Relaxed surfaces of Pb2Se5 (P21212)

Miller indices refer to the conventional cell with roughly a = 20.6 Å, b = 4.7 Å, c = 4.2 Å. A slab's termination, or an adsorbate's site, needn't be the most stable one. Unless it was free, the lattice is the bulk crystal's, which may come from another functional.

A (100) slab (4 Pb and 10 Se atoms), relaxed in r2SCAN+rVV10 with the first 7 atoms held:
14
Lattice="4.1887 0 0 0 4.6971 0 0 0 32.133" pbc="T T F"
Se 3.133 3.936 12.892
Se 0.459 2.349 13.812
Se 3.133 0.761 14.733
Pb 1.028 4.333 17.4
Se 3.148 2.334 17.599
Se 1.041 4.682 20.215
Pb 3.161 1.984 20.414
Pb 3.16 2.696 7.254
Se 1.065 4.696 7.396
Se 3.164 2.347 10.025
Pb 1.047 0.327 10.193
Se 1.042 3.176 23.069
Se 3.72 0.089 23.977
Se 1.01 1.67 24.895

A (401) slab (16 Pb and 40 Se atoms), relaxed in r2SCAN+rVV10:
56
Lattice="4.6971 0 0 0 26.3833 0 0 0 27.6288" pbc="T T F"
Se 2.218 1.101 7.364
Pb 2.419 13.888 7.4
Se 3.94 21.365 7.505
Se 0.791 22.735 8.627
Pb 4.415 26.164 8.634
Se 0.085 8.25 8.694
Se 0.017 12.777 8.759
Se 2.4 16.153 8.819
Se 3.203 6.602 9.177
Se 2.377 21.066 9.21
Pb 2.218 2.998 9.25
Se 1.656 7.943 10.407
Pb 0.213 15.219 10.419
Pb 2.717 11.297 10.503
Se 4.645 1.86 10.622
Se 3.929 18.495 10.615
Se 2.291 24.884 10.582
Se 0.744 19.866 11.842
Pb 4.325 23.401 11.916
Se 4.681 5.599 12.019
Se 2.391 13.562 12.084
Se 0.073 10.149 12.162
Se 2.341 18.198 12.347
Pb 2.013 0.473 12.517
Se 3.09 3.954 12.602
Se 2.274 22.087 13.739
Se 1.578 5.404 13.756
Pb 2.741 8.694 13.84
Pb 0.392 12.478 13.788
Se 3.926 15.768 13.873
Se 4.623 25.468 13.89
Se 0.742 17.218 15.027
Pb 4.361 20.699 15.112
Se 4.69 2.974 15.282
Se 0.042 7.61 15.544
Se 2.422 11.023 15.467
Se 2.332 15.573 15.61
Pb 1.976 24.154 15.713
Se 3.092 1.305 15.786
Se 1.58 2.677 17.014
Se 2.296 19.312 17.007
Se 4.64 22.671 17.047
Pb 0.369 9.875 17.125
Pb 2.562 5.953 17.21
Se 4.005 13.229 17.222
Se 0.028 0.106 18.418
Pb 4.567 18.174 18.378
Se 0.854 14.57 18.451
Se 0.052 5.019 18.809
Se 2.366 8.394 18.87
Se 2.433 12.921 18.935
Pb 2.067 21.392 18.994
Se 3.139 24.82 19.002
Se 1.591 26.19 20.123
Pb 0.07 7.284 20.229
Se 4.566 20.071 20.265

A (701) slab (20 Pb and 50 Se atoms), relaxed in r2SCAN+rVV10 with the first 35 atoms held:
70
Lattice="4.6971 0 0 0 35.7082 0 0 0 28.6701" pbc="T T F"
Pb 0.364 13.243 11.897
Pb 1.984 31.065 11.92
Se 1.588 3.098 12.029
Se 0.015 8.186 11.984
Se 0.761 20.966 12.02
Se 2.334 26.03 11.991
Se 2.349 19.197 12.128
Se 0 0.377 12.8
Se 2.364 11.388 12.944
Se 3.936 16.476 12.899
Se 4.682 29.252 12.937
Se 3.11 34.316 12.908
Pb 2.713 6.331 13.031
Pb 4.333 24.217 13.008
Pb 0.364 9.803 14.288
Pb 1.984 27.625 14.31
Se 0.015 4.746 14.375
Se 0.761 17.526 14.411
Se 2.334 22.59 14.382
Se 1.588 35.367 14.42
Se 2.349 15.757 14.519
Se 0 32.646 15.19
Se 2.364 7.949 15.334
Se 3.936 13.036 15.289
Se 4.682 25.813 15.327
Se 3.11 30.877 15.299
Pb 2.713 2.892 15.421
Pb 4.333 20.778 15.399
Pb 0.364 6.364 16.679
Pb 1.984 24.186 16.701
Se 0.015 1.307 16.766
Se 0.761 14.087 16.801
Se 2.334 19.151 16.773
Se 1.588 31.928 16.811
Se 2.349 12.318 16.91
Se 2.235 32.86 7.147
Se 3.119 5.694 8.091
Se 4.69 7.4 8.095
Se 3.957 23.423 8.133
Pb 4.383 31.237 8.103
Pb 2.44 13.115 8.551
Pb 2.228 34.268 9.397
Se 0.04 11.575 9.471
Se 0.809 24.479 9.55
Se 1.58 6.625 9.649
Se 2.307 29.543 9.621
Se 2.394 22.719 9.72
Se 4.685 3.827 10.434
Se 3.096 2.097 10.493
Se 4.652 32.835 10.488
Se 2.375 14.756 10.618
Se 3.944 19.889 10.555
Pb 4.297 27.713 10.604
Pb 2.688 9.765 10.692
Se 0.038 29.12 17.622
Se 2.397 4.562 17.746
Se 3.911 9.53 17.663
Se 4.68 22.361 17.68
Se 3.153 27.366 17.8
Pb 4.589 17.675 17.878
Pb 2.515 34.954 17.877
Pb 0.303 2.949 18.939
Se 4.696 33.59 19.14
Se 2.324 8.756 19.217
Se 0.751 10.462 19.222
Pb 2.048 20.699 19.195
Se 1.605 28.437 19.211
Se 4.61 19.054 20.141
Se 2.308 1.079 20.203
Pb 0.015 35.32 21.169

A (301) slab (12 Pb and 30 Se atoms), relaxed in r2SCAN+rVV10:
42
Lattice="4.6971 0 0 0 23.9429 0 0 0 24.7169" pbc="T T F"
Se 0.211 11.207 7.117
Se 2.17 23.385 7.193
Se 0.079 6.826 7.538
Se 3.197 5.244 8.205
Se 3.824 17.298 8.168
Pb 2.681 10.16 8.599
Pb 4.455 22.304 8.607
Pb 0.171 13.412 8.662
Pb 2.174 1.611 8.8
Se 0.687 18.785 9.114
Se 1.659 6.731 9.263
Se 2.268 17.212 9.92
Se 2.458 12.541 10.224
Se 4.575 0.673 10.297
Se 0.158 9.149 10.771
Se 2.198 21.214 10.785
Se 4.65 4.623 11.161
Se 3.892 15.019 11.814
Se 3.051 3.072 11.95
Pb 0.383 11.514 12.269
Pb 4.421 20.116 12.272
Pb 2.731 8.152 12.448
Pb 2.073 23.493 12.445
Se 0.702 16.594 12.767
Se 1.543 4.647 12.903
Se 2.301 15.042 13.556
Se 2.507 10.517 13.946
Se 4.546 22.395 13.932
Se 2.226 18.993 14.42
Se 0.109 7.125 14.493
Se 4.617 2.454 14.797
Se 4.007 12.935 15.454
Se 3.036 0.881 15.603
Pb 4.523 18.054 15.917
Pb 2.519 6.254 16.055
Pb 0.332 9.506 16.118
Pb 2.107 21.305 16.11
Se 1.476 2.368 16.549
Se 0.848 14.422 16.512
Se 2.427 12.84 17.179
Se 4.518 20.224 17.524
Se 2.56 8.458 17.6
